Relaxed structures from a DFT study of butanethiol adsorbed on θ-TaN(0001), with a full layer of NH in the places of the next N

They can include metastable forms and reference structures, such as a clean host or a free molecule. Learned potentials proposed many of the starting structures, and made any amorphous part.

A slab (C4H22N48STa48), relaxed in r2SCAN+rVV10 with the first 36 atoms held:
123
Lattice="10.1499 0 0 -5.0749 8.79 0 0 0 32.5" pbc="T T F"
Ta 0 0 6
Ta 5.075 0 6
Ta 2.537 1.465 6
Ta 7.612 1.465 6
Ta 0 2.93 6
Ta 5.075 2.93 6
Ta -2.537 4.395 6
Ta 2.537 4.395 6
Ta 0 5.86 6
Ta 5.075 5.86 6
Ta -2.537 7.325 6
Ta 2.537 7.325 6
N 3.383 0 7.44
N 8.458 0 7.44
N 0.846 1.465 7.44
N 5.921 1.465 7.44
N -1.692 2.93 7.44
N 3.383 2.93 7.44
N 0.846 4.395 7.44
N 5.921 4.395 7.44
N -1.692 5.86 7.44
N 3.383 5.86 7.44
N -4.229 7.325 7.44
N 0.846 7.325 7.44
Ta 0 0 8.88
Ta 5.075 0 8.88
Ta 2.537 1.465 8.88
Ta 7.612 1.465 8.88
Ta 0 2.93 8.88
Ta 5.075 2.93 8.88
Ta -2.537 4.395 8.88
Ta 2.537 4.395 8.88
Ta 0 5.86 8.88
Ta 5.075 5.86 8.88
Ta -2.537 7.325 8.88
Ta 2.537 7.325 8.88
N 3.383 0 10.314
N 8.458 0 10.312
N 0.845 1.465 10.313
N 5.92 1.465 10.313
N -1.692 2.93 10.314
N 3.384 2.93 10.314
N 0.846 4.395 10.314
N 5.922 4.395 10.313
N -1.692 5.86 10.313
N 3.383 5.86 10.313
N -4.229 7.325 10.313
N 0.845 7.325 10.313
Ta -0.001 0.001 11.769
Ta 5.074 0 11.77
Ta 2.537 1.466 11.77
Ta 7.612 1.465 11.769
Ta 0 2.931 11.77
Ta 5.076 2.93 11.77
Ta -2.536 4.395 11.773
Ta 2.538 4.395 11.769
Ta -0.001 5.859 11.77
Ta 5.076 5.86 11.769
Ta -2.538 7.325 11.768
Ta 2.537 7.324 11.769
N 3.382 0.002 13.172
N 0.845 1.465 13.174
N 5.92 1.464 13.173
N -1.692 2.93 13.176
N 3.386 2.93 13.174
N 0.847 4.396 13.174
N 5.924 4.396 13.177
N -1.693 5.86 13.176
N 3.385 5.86 13.173
N -4.23 7.327 13.172
N 0.845 7.325 13.174
N 3.382 8.789 13.173
Ta 10.145 0.001 14.635
Ta 2.536 1.469 14.64
Ta 7.609 1.462 14.633
Ta 0 2.933 14.637
Ta 5.08 2.931 14.635
Ta 2.542 4.395 14.636
Ta -0.001 5.859 14.639
Ta 5.079 5.862 14.635
Ta -2.539 7.328 14.63
Ta 2.536 7.322 14.637
Ta -0.002 8.789 14.637
Ta -2.534 4.394 14.653
N 3.382 0.001 15.869
N 8.457 0 15.869
N 0.843 1.461 15.87
N 5.919 1.462 15.868
N 3.388 2.933 15.868
N 8.461 2.916 15.875
N 0.851 4.395 15.863
N 5.914 4.396 15.877
N -1.69 5.874 15.87
N 3.386 5.86 15.87
N -4.229 7.327 15.866
N 0.845 7.326 15.872
H 0.834 1.422 16.88
H 5.919 1.465 16.88
H 8.47 2.804 16.881
H 3.408 2.928 16.879
H 0.869 4.393 16.872
H 5.844 4.407 16.886
H 3.397 5.868 16.882
H -1.725 5.968 16.877
H -4.215 7.32 16.878
H 0.852 7.348 16.884
H -1.69 8.779 16.881
H 3.383 8.787 16.881
H -2.351 4.329 17.9
H 0.044 2.956 18.288
H 2.34 1.752 18.402
H 2.166 4.26 18.531
H -0.115 5.46 18.462
C 0.283 3.468 19.228
S -2.265 4.673 19.202
C 2.529 2.293 19.335
C -0.447 4.802 19.271
H 3.609 2.426 19.427
C 1.797 3.629 19.35
H -0.089 2.828 20.034
H 2.199 1.655 20.158
H -0.243 5.32 20.211
H 2.029 4.167 20.276

A slab (C4H22N48STa48), relaxed in r2SCAN+rVV10 with the first 36 atoms held:
123
Lattice="10.1499 0 0 -5.0749 8.79 0 0 0 32.5" pbc="T T F"
Ta 0 0 6
Ta 5.075 0 6
Ta 2.537 1.465 6
Ta 7.612 1.465 6
Ta 0 2.93 6
Ta 5.075 2.93 6
Ta -2.537 4.395 6
Ta 2.537 4.395 6
Ta 0 5.86 6
Ta 5.075 5.86 6
Ta -2.537 7.325 6
Ta 2.537 7.325 6
N 3.383 0 7.44
N 8.458 0 7.44
N 0.846 1.465 7.44
N 5.921 1.465 7.44
N -1.692 2.93 7.44
N 3.383 2.93 7.44
N 0.846 4.395 7.44
N 5.921 4.395 7.44
N -1.692 5.86 7.44
N 3.383 5.86 7.44
N -4.229 7.325 7.44
N 0.846 7.325 7.44
Ta 0 0 8.88
Ta 5.075 0 8.88
Ta 2.537 1.465 8.88
Ta 7.612 1.465 8.88
Ta 0 2.93 8.88
Ta 5.075 2.93 8.88
Ta -2.537 4.395 8.88
Ta 2.537 4.395 8.88
Ta 0 5.86 8.88
Ta 5.075 5.86 8.88
Ta -2.537 7.325 8.88
Ta 2.537 7.325 8.88
N 3.383 0 10.314
N 8.458 0 10.312
N 0.845 1.465 10.313
N 5.92 1.465 10.313
N -1.691 2.93 10.314
N 3.384 2.93 10.314
N 0.846 4.395 10.314
N 5.921 4.395 10.313
N -1.692 5.86 10.313
N 3.383 5.86 10.313
N -4.229 7.325 10.313
N 0.845 7.325 10.313
Ta -0.001 0.001 11.769
Ta 5.074 0 11.769
Ta 2.537 1.466 11.77
Ta 7.612 1.466 11.769
Ta 0 2.931 11.771
Ta 5.076 2.93 11.77
Ta -2.537 4.395 11.772
Ta 2.539 4.395 11.769
Ta 0 5.859 11.77
Ta 5.076 5.86 11.77
Ta -2.538 7.325 11.769
Ta 2.537 7.325 11.769
N 3.382 0 13.172
N 8.457 0 13.173
N 0.845 1.467 13.175
N 5.919 1.463 13.173
N -1.691 2.93 13.176
N 3.386 2.929 13.173
N 0.848 4.396 13.174
N 5.923 4.395 13.177
N -1.692 5.86 13.175
N 3.385 5.861 13.173
N 0.845 7.324 13.174
N 5.918 7.328 13.173
Ta 10.146 0.005 14.638
Ta 2.535 1.465 14.638
Ta 7.61 1.464 14.63
Ta 0.002 2.935 14.641
Ta 5.078 2.929 14.639
Ta -2.533 4.395 14.649
Ta 2.544 4.395 14.633
Ta 0 5.857 14.637
Ta 5.077 5.862 14.637
Ta -2.542 7.325 14.632
Ta 2.536 7.324 14.637
Ta -0.003 8.786 14.636
N 3.381 -0.001 15.869
N 8.456 0.001 15.869
N 0.845 1.465 15.873
N 5.921 1.458 15.867
N 3.382 2.931 15.867
N 8.459 2.919 15.874
N 0.855 4.397 15.871
N 5.918 4.395 15.869
N -1.691 5.874 15.869
N 3.383 5.861 15.87
N -4.231 7.328 15.869
N 0.844 7.324 15.871
H 5.933 1.421 16.877
H 0.848 1.461 16.886
H 8.454 2.8 16.878
H 3.363 2.928 16.878
H 0.919 4.413 16.881
H 5.892 4.394 16.877
H 3.371 5.869 16.882
H -1.66 5.964 16.877
H -4.233 7.347 16.881
H 0.835 7.319 16.883
H -1.697 8.781 16.881
H 3.378 8.787 16.881
H -1.037 4.314 17.898
H 6.724 2.936 18.299
H 4.44 1.739 18.41
H 4.617 4.254 18.544
H 6.897 5.442 18.511
C 6.488 3.439 19.244
S -1.102 4.621 19.209
C 4.23 2.286 19.333
C 7.231 4.765 19.303
H 3.149 2.432 19.393
C 4.976 3.615 19.362
H 6.852 2.786 20.044
H 4.528 1.651 20.17
H 4.743 4.15 20.289
H 7.044 5.267 20.255

A slab (C4H22N48STa48), relaxed in r2SCAN+rVV10 with the first 36 atoms held:
123
Lattice="10.1499 0 0 -5.0749 8.79 0 0 0 32.5" pbc="T T F"
Ta 0 0 6
Ta 5.075 0 6
Ta 2.537 1.465 6
Ta 7.612 1.465 6
Ta 0 2.93 6
Ta 5.075 2.93 6
Ta -2.537 4.395 6
Ta 2.537 4.395 6
Ta 0 5.86 6
Ta 5.075 5.86 6
Ta -2.537 7.325 6
Ta 2.537 7.325 6
N 3.383 0 7.44
N 8.458 0 7.44
N 0.846 1.465 7.44
N 5.921 1.465 7.44
N -1.692 2.93 7.44
N 3.383 2.93 7.44
N 0.846 4.395 7.44
N 5.921 4.395 7.44
N -1.692 5.86 7.44
N 3.383 5.86 7.44
N -4.229 7.325 7.44
N 0.846 7.325 7.44
Ta 0 0 8.88
Ta 5.075 0 8.88
Ta 2.537 1.465 8.88
Ta 7.612 1.465 8.88
Ta 0 2.93 8.88
Ta 5.075 2.93 8.88
Ta -2.537 4.395 8.88
Ta 2.537 4.395 8.88
Ta 0 5.86 8.88
Ta 5.075 5.86 8.88
Ta -2.537 7.325 8.88
Ta 2.537 7.325 8.88
N 3.383 0.001 10.313
N 8.458 0 10.314
N 0.846 1.465 10.314
N 5.921 1.465 10.313
N -1.691 2.93 10.314
N 3.383 2.93 10.314
N 0.846 4.395 10.313
N 5.921 4.395 10.314
N -1.692 5.86 10.313
N 3.383 5.86 10.313
N -4.23 7.325 10.313
N 0.846 7.325 10.313
Ta 0 0.001 11.77
Ta 5.075 0.001 11.77
Ta 2.538 1.466 11.772
Ta 7.613 1.465 11.77
Ta 0.001 2.93 11.771
Ta 5.075 2.93 11.771
Ta -2.538 4.394 11.77
Ta 2.537 4.395 11.77
Ta 0 5.86 11.77
Ta 5.074 5.86 11.769
Ta -2.538 7.326 11.768
Ta 2.537 7.326 11.77
N 3.383 0 13.175
N 8.459 0 13.174
N 0.848 1.465 13.177
N 5.922 1.466 13.174
N -1.69 2.93 13.175
N 3.383 2.93 13.177
N 0.845 4.396 13.174
N 5.921 4.395 13.175
N -1.693 5.86 13.172
N 3.382 5.862 13.173
N 0.845 7.326 13.174
N 5.92 7.324 13.172
Ta 0.002 -0.001 14.636
Ta 5.075 0.003 14.635
Ta 7.617 1.466 14.637
Ta 0.004 2.93 14.639
Ta 5.076 2.93 14.64
Ta -2.536 4.393 14.638
Ta 2.535 4.397 14.633
Ta -0.003 5.862 14.638
Ta 5.072 5.859 14.636
Ta -2.541 7.324 14.629
Ta 2.535 7.327 14.638
Ta 2.54 1.465 14.65
N 0.842 1.463 15.878
N 5.925 1.463 15.864
N -1.689 2.93 15.871
N 3.383 2.94 15.872
N 0.845 4.398 15.87
N 5.922 4.399 15.872
N -1.694 5.863 15.868
N 3.382 5.861 15.869
N 0.843 7.325 15.871
N 5.92 7.322 15.864
N -1.689 8.779 15.867
N 3.384 8.789 15.871
H 0.786 1.448 16.888
H 5.936 1.448 16.873
H -1.69 2.936 16.883
H 3.377 3.018 16.88
H 0.838 4.404 16.882
H 5.942 4.431 16.883
H -1.707 5.892 16.88
H 3.388 5.869 16.881
H -4.213 7.324 16.876
H 0.842 7.313 16.883
H -1.682 8.664 16.871
H 3.402 8.778 16.883
H 2.76 1.564 18.128
H 4.992 2.857 18.228
H 4.898 0.372 18.522
H 7.161 1.627 18.601
C 3.003 1.18 19.123
C 5.218 2.4 19.198
S -2.974 8.387 19.201
C 4.509 1.05 19.291
H 7.215 3.256 19.275
C 6.728 2.282 19.364
H 2.579 1.866 19.859
H 4.814 3.075 19.961
H 4.732 0.583 20.257
H 6.987 1.864 20.34
H -2.645 8.079 20.468

A slab (C4H22N48STa48), relaxed in r2SCAN+rVV10 with the first 36 atoms held:
123
Lattice="10.1499 0 0 -5.0749 8.79 0 0 0 32.5" pbc="T T F"
Ta 0 0 6
Ta 5.075 0 6
Ta 2.537 1.465 6
Ta 7.612 1.465 6
Ta 0 2.93 6
Ta 5.075 2.93 6
Ta -2.537 4.395 6
Ta 2.537 4.395 6
Ta 0 5.86 6
Ta 5.075 5.86 6
Ta -2.537 7.325 6
Ta 2.537 7.325 6
N 3.383 0 7.44
N 8.458 0 7.44
N 0.846 1.465 7.44
N 5.921 1.465 7.44
N -1.692 2.93 7.44
N 3.383 2.93 7.44
N 0.846 4.395 7.44
N 5.921 4.395 7.44
N -1.692 5.86 7.44
N 3.383 5.86 7.44
N -4.229 7.325 7.44
N 0.846 7.325 7.44
Ta 0 0 8.88
Ta 5.075 0 8.88
Ta 2.537 1.465 8.88
Ta 7.612 1.465 8.88
Ta 0 2.93 8.88
Ta 5.075 2.93 8.88
Ta -2.537 4.395 8.88
Ta 2.537 4.395 8.88
Ta 0 5.86 8.88
Ta 5.075 5.86 8.88
Ta -2.537 7.325 8.88
Ta 2.537 7.325 8.88
N 3.383 0 10.314
N 8.458 0 10.313
N 0.846 1.465 10.313
N 5.92 1.465 10.313
N -1.692 2.93 10.313
N 3.383 2.93 10.313
N 0.846 4.395 10.313
N 5.921 4.395 10.314
N -1.692 5.86 10.313
N 3.384 5.86 10.314
N -4.229 7.325 10.314
N 0.846 7.325 10.313
Ta 0 0 11.769
Ta 5.074 0 11.77
Ta 2.537 1.465 11.77
Ta 7.612 1.465 11.77
Ta 0 2.93 11.77
Ta 5.074 2.93 11.77
Ta -2.538 4.396 11.77
Ta 2.538 4.395 11.77
Ta 0 5.86 11.769
Ta 5.076 5.86 11.771
Ta -2.538 7.325 11.771
Ta 2.538 7.325 11.77
N 3.382 0 13.176
N 8.458 0.001 13.173
N 0.845 1.467 13.173
N 5.92 1.465 13.174
N 3.382 2.93 13.174
N 8.457 2.93 13.174
N 0.847 4.394 13.173
N 5.921 4.394 13.175
N -1.69 5.86 13.174
N 3.386 5.86 13.175
N -4.229 7.326 13.175
N 0.848 7.326 13.173
Ta 0 0.003 14.634
Ta 5.073 0 14.637
Ta 2.536 1.466 14.638
Ta 7.61 1.465 14.637
Ta -0.003 2.931 14.638
Ta 5.072 2.929 14.635
Ta -2.539 4.396 14.638
Ta 2.539 4.397 14.638
Ta 0.004 5.86 14.63
Ta 5.079 5.86 14.644
Ta -2.538 7.325 14.641
Ta 2.541 7.325 14.637
N 3.383 0.002 15.874
N 8.459 0.001 15.869
N 0.844 1.465 15.87
N 5.92 1.466 15.87
N 3.382 2.93 15.871
N 8.456 2.93 15.872
N 0.846 4.393 15.868
N 5.919 4.387 15.87
N -1.685 5.86 15.861
N 3.384 5.862 15.874
N -4.232 7.331 15.875
N 0.846 7.325 15.861
H 3.374 0.024 16.885
H 8.461 0.002 16.881
H 0.842 1.46 16.883
H 5.915 1.486 16.882
H 3.387 2.936 16.883
H 8.429 2.912 16.884
H 5.924 4.34 16.881
H 0.855 4.359 16.879
H -1.625 5.854 16.867
H 3.39 5.862 16.886
H 0.853 7.326 16.87
H 5.876 7.395 16.885
H -3.176 5.984 18.071
H -0.963 4.664 18.438
H 1.319 5.825 18.373
H -0.753 7.193 18.444
H 1.566 8.342 18.553
C -1.241 5.281 19.298
S -3.055 5.48 19.316
C 1.048 6.361 19.29
C -0.462 6.587 19.312
H 2.911 7.486 19.31
C 1.835 7.665 19.37
H 1.333 5.708 20.122
H -1.024 4.695 20.194
H -0.744 7.165 20.198
H 1.633 8.187 20.307

A slab (C4H22N48STa48), relaxed in r2SCAN+rVV10 with the first 36 atoms held:
123
Lattice="10.1499 0 0 -5.0749 8.79 0 0 0 32.5" pbc="T T F"
Ta 0 0 6
Ta 5.075 0 6
Ta 2.537 1.465 6
Ta 7.612 1.465 6
Ta 0 2.93 6
Ta 5.075 2.93 6
Ta -2.537 4.395 6
Ta 2.537 4.395 6
Ta 0 5.86 6
Ta 5.075 5.86 6
Ta -2.537 7.325 6
Ta 2.537 7.325 6
N 3.383 0 7.44
N 8.458 0 7.44
N 0.846 1.465 7.44
N 5.921 1.465 7.44
N -1.692 2.93 7.44
N 3.383 2.93 7.44
N 0.846 4.395 7.44
N 5.921 4.395 7.44
N -1.692 5.86 7.44
N 3.383 5.86 7.44
N -4.229 7.325 7.44
N 0.846 7.325 7.44
Ta 0 0 8.88
Ta 5.075 0 8.88
Ta 2.537 1.465 8.88
Ta 7.612 1.465 8.88
Ta 0 2.93 8.88
Ta 5.075 2.93 8.88
Ta -2.537 4.395 8.88
Ta 2.537 4.395 8.88
Ta 0 5.86 8.88
Ta 5.075 5.86 8.88
Ta -2.537 7.325 8.88
Ta 2.537 7.325 8.88
N 3.383 0 10.314
N 8.458 0 10.313
N 0.846 1.465 10.313
N 5.921 1.465 10.314
N -1.692 2.929 10.314
N 3.383 2.93 10.313
N 0.846 4.395 10.314
N 5.921 4.395 10.313
N -1.692 5.86 10.313
N 3.383 5.86 10.313
N -4.229 7.325 10.313
N 0.846 7.325 10.313
Ta 0 0.001 11.77
Ta 5.076 0 11.769
Ta 2.538 1.465 11.769
Ta 7.612 1.465 11.772
Ta 0 2.929 11.77
Ta 5.076 2.93 11.77
Ta -2.538 4.394 11.769
Ta 2.537 4.395 11.77
Ta -0.001 5.86 11.769
Ta 5.075 5.861 11.769
Ta -2.537 7.325 11.77
Ta 2.538 7.325 11.769
N 3.384 0 13.173
N 8.458 0 13.177
N 0.847 1.465 13.174
N 5.92 1.466 13.176
N 3.384 2.93 13.173
N 8.458 2.928 13.176
N 0.846 4.395 13.173
N 5.92 4.397 13.173
N -1.693 5.859 13.173
N 3.384 5.86 13.173
N -4.228 7.327 13.174
N 0.846 7.324 13.173
Ta 0.001 0.004 14.637
Ta 2.54 1.466 14.636
Ta 0 2.928 14.638
Ta 5.076 2.934 14.634
Ta 2.537 4.396 14.638
Ta 7.61 4.392 14.634
Ta -0.003 5.858 14.637
Ta 5.074 5.864 14.638
Ta -2.536 7.325 14.638
Ta 2.536 7.325 14.634
Ta 0.003 8.787 14.633
Ta 7.613 1.464 14.652
N 3.385 0.004 15.862
N 0.85 1.464 15.871
N 5.909 1.465 15.867
N -1.689 2.938 15.872
N 3.385 2.931 15.87
N 0.845 4.395 15.87
N 5.92 4.398 15.869
N -1.691 5.858 15.869
N 3.383 5.861 15.87
N -4.229 7.325 15.871
N 0.846 7.319 15.867
N 3.389 8.781 15.876
H 3.371 0.011 16.872
H 0.843 1.465 16.884
H 5.807 1.475 16.871
H 3.372 2.949 16.882
H -1.681 2.996 16.883
H 0.842 4.394 16.882
H 5.938 4.408 16.881
H -1.691 5.836 16.882
H 3.385 5.861 16.882
H -4.227 7.324 16.883
H 0.862 7.298 16.879
H 3.429 8.7 16.884
H 7.46 1.378 17.899
H 5.097 0.028 18.312
H -2.27 7.61 18.45
H 3.014 1.352 18.563
H 5.272 2.546 18.638
S 7.438 1.66 19.219
C 4.864 0.508 19.27
C 3.354 0.707 19.384
C 5.626 1.821 19.377
C -2.489 8.181 19.357
H -3.568 8.349 19.39
H 0.139 8.614 20.05
H -2.221 7.555 20.211
H 3.125 1.247 20.309
H 5.475 2.272 20.361

A slab (C4H22N48STa48), relaxed in r2SCAN+rVV10 with the first 36 atoms held:
123
Lattice="10.1499 0 0 -5.0749 8.79 0 0 0 32.5" pbc="T T F"
Ta 0 0 6
Ta 5.075 0 6
Ta 2.537 1.465 6
Ta 7.612 1.465 6
Ta 0 2.93 6
Ta 5.075 2.93 6
Ta -2.537 4.395 6
Ta 2.537 4.395 6
Ta 0 5.86 6
Ta 5.075 5.86 6
Ta -2.537 7.325 6
Ta 2.537 7.325 6
N 3.383 0 7.44
N 8.458 0 7.44
N 0.846 1.465 7.44
N 5.921 1.465 7.44
N -1.692 2.93 7.44
N 3.383 2.93 7.44
N 0.846 4.395 7.44
N 5.921 4.395 7.44
N -1.692 5.86 7.44
N 3.383 5.86 7.44
N -4.229 7.325 7.44
N 0.846 7.325 7.44
Ta 0 0 8.88
Ta 5.075 0 8.88
Ta 2.537 1.465 8.88
Ta 7.612 1.465 8.88
Ta 0 2.93 8.88
Ta 5.075 2.93 8.88
Ta -2.537 4.395 8.88
Ta 2.537 4.395 8.88
Ta 0 5.86 8.88
Ta 5.075 5.86 8.88
Ta -2.537 7.325 8.88
Ta 2.537 7.325 8.88
N 3.383 0.001 10.314
N 8.458 -0.001 10.313
N 0.846 1.465 10.313
N 5.92 1.465 10.314
N -1.691 2.929 10.313
N 3.383 2.93 10.314
N 0.845 4.396 10.314
N 5.921 4.395 10.312
N -1.691 5.86 10.313
N 3.383 5.86 10.313
N -4.228 7.325 10.313
N 0.846 7.325 10.314
Ta 0 0 11.769
Ta 5.074 0 11.771
Ta 2.537 1.466 11.77
Ta 7.612 1.464 11.769
Ta 0 2.931 11.77
Ta 5.075 2.93 11.77
Ta -2.536 4.395 11.768
Ta 2.537 4.396 11.77
Ta 0 5.861 11.772
Ta 5.076 5.86 11.769
Ta -2.536 7.326 11.77
Ta 2.537 7.324 11.77
N 3.382 0.002 13.175
N 0.845 1.465 13.173
N 5.919 1.465 13.175
N 3.384 2.931 13.174
N 8.458 2.927 13.172
N 0.844 4.397 13.176
N 5.921 4.395 13.172
N -1.692 5.86 13.175
N 3.386 5.859 13.173
N -4.227 7.326 13.173
N 0.846 7.326 13.176
N 3.384 8.789 13.173
Ta 5.071 0.001 14.64
Ta 2.534 1.471 14.636
Ta 7.611 1.46 14.638
Ta -0.002 2.93 14.637
Ta 5.075 2.931 14.639
Ta 2.536 4.398 14.639
Ta 7.614 4.39 14.629
Ta -0.002 5.864 14.646
Ta 5.08 5.861 14.634
Ta -2.533 7.327 14.64
Ta 2.54 7.321 14.634
Ta -5.075 8.789 14.636
N 3.378 0.007 15.873
N 0.845 1.463 15.871
N 5.921 1.465 15.873
N 3.384 2.931 15.871
N 8.455 2.928 15.868
N 0.843 4.391 15.868
N 5.924 4.396 15.867
N -1.7 5.853 15.866
N 3.389 5.86 15.869
N 0.853 7.332 15.87
N 5.921 7.323 15.868
N 3.384 8.789 15.87
H 3.341 0.043 16.884
H 8.47 0 16.882
H 0.844 1.44 16.883
H 5.921 1.477 16.885
H 3.393 2.926 16.883
H 8.439 2.926 16.88
H 0.844 4.368 16.877
H 5.941 4.416 16.879
H -1.797 5.788 16.871
H 3.432 5.857 16.88
H 5.924 7.317 16.88
H 0.914 7.384 16.877
H -0.652 7.177 18.139
H 1.593 5.915 18.226
H -0.589 4.729 18.536
H 1.645 3.425 18.607
C -0.857 6.772 19.134
C 1.322 5.491 19.199
S -2.679 6.738 19.214
H 3.077 4.211 19.268
C -0.2 5.411 19.301
C 1.992 4.133 19.365
H -0.483 7.488 19.869
H 1.701 6.186 19.957
H 1.772 3.7 20.344
H -0.482 4.982 20.27
H -2.773 6.293 20.478

A slab (H12N48Ta48), relaxed in r2SCAN+rVV10 with the first 36 atoms held:
108
Lattice="10.1499 0 0 -5.0749 8.79 0 0 0 32.5" pbc="T T F"
Ta 0 0 6
Ta 5.075 0 6
Ta 2.537 1.465 6
Ta 7.612 1.465 6
Ta 0 2.93 6
Ta 5.075 2.93 6
Ta -2.537 4.395 6
Ta 2.537 4.395 6
Ta 0 5.86 6
Ta 5.075 5.86 6
Ta -2.537 7.325 6
Ta 2.537 7.325 6
N 3.383 0 7.44
N 8.458 0 7.44
N 0.846 1.465 7.44
N 5.921 1.465 7.44
N -1.692 2.93 7.44
N 3.383 2.93 7.44
N 0.846 4.395 7.44
N 5.921 4.395 7.44
N -1.692 5.86 7.44
N 3.383 5.86 7.44
N -4.229 7.325 7.44
N 0.846 7.325 7.44
Ta 0 0 8.88
Ta 5.075 0 8.88
Ta 2.537 1.465 8.88
Ta 7.612 1.465 8.88
Ta 0 2.93 8.88
Ta 5.075 2.93 8.88
Ta -2.537 4.395 8.88
Ta 2.537 4.395 8.88
Ta 0 5.86 8.88
Ta 5.075 5.86 8.88
Ta -2.537 7.325 8.88
Ta 2.537 7.325 8.88
N 3.383 0 10.314
N 8.458 0 10.313
N 0.846 1.465 10.313
N 5.921 1.465 10.314
N -1.691 2.93 10.314
N 3.383 2.93 10.313
N 0.846 4.395 10.314
N 5.921 4.395 10.313
N -1.692 5.86 10.313
N 3.383 5.86 10.313
N -4.229 7.325 10.313
N 0.846 7.325 10.313
Ta 0 0 11.77
Ta 5.075 0 11.77
Ta 2.537 1.465 11.77
Ta 7.612 1.465 11.77
Ta 0 2.93 11.77
Ta 5.075 2.93 11.77
Ta -2.537 4.395 11.77
Ta 2.538 4.395 11.77
Ta 0 5.86 11.77
Ta 5.075 5.86 11.769
Ta -2.537 7.325 11.77
Ta 2.537 7.324 11.77
N 3.383 0.001 13.174
N 8.458 0 13.174
N 0.846 1.464 13.173
N 5.919 1.465 13.174
N -1.692 2.929 13.174
N 3.384 2.929 13.174
N 0.847 4.396 13.174
N 5.921 4.396 13.174
N -1.692 5.86 13.174
N 3.384 5.859 13.174
N -4.229 7.326 13.174
N 0.846 7.326 13.174
Ta 5.075 0 14.638
Ta 10.148 0 14.637
Ta 2.536 1.466 14.637
Ta 7.611 1.464 14.637
Ta 0 2.931 14.637
Ta 5.075 2.931 14.638
Ta -2.537 4.394 14.637
Ta 2.538 4.395 14.637
Ta 0 5.86 14.637
Ta 5.076 5.861 14.637
Ta -2.537 7.325 14.638
Ta 2.538 7.323 14.637
N 3.383 0.001 15.87
N 8.458 0.001 15.87
N 0.846 1.464 15.87
N 5.919 1.464 15.871
N 3.383 2.929 15.87
N 8.457 2.93 15.869
N 0.846 4.394 15.869
N 5.921 4.395 15.87
N -1.692 5.861 15.87
N 3.384 5.86 15.87
N -4.229 7.325 15.87
N 0.846 7.325 15.87
H 3.384 0.003 16.882
H 8.457 0 16.882
H 0.846 1.461 16.882
H 5.916 1.464 16.883
H 3.384 2.925 16.881
H 8.457 2.926 16.881
H 0.846 4.394 16.881
H 5.918 4.395 16.882
H -1.695 5.86 16.882
H 3.385 5.86 16.882
H -4.229 7.326 16.882
H 0.846 7.328 16.882
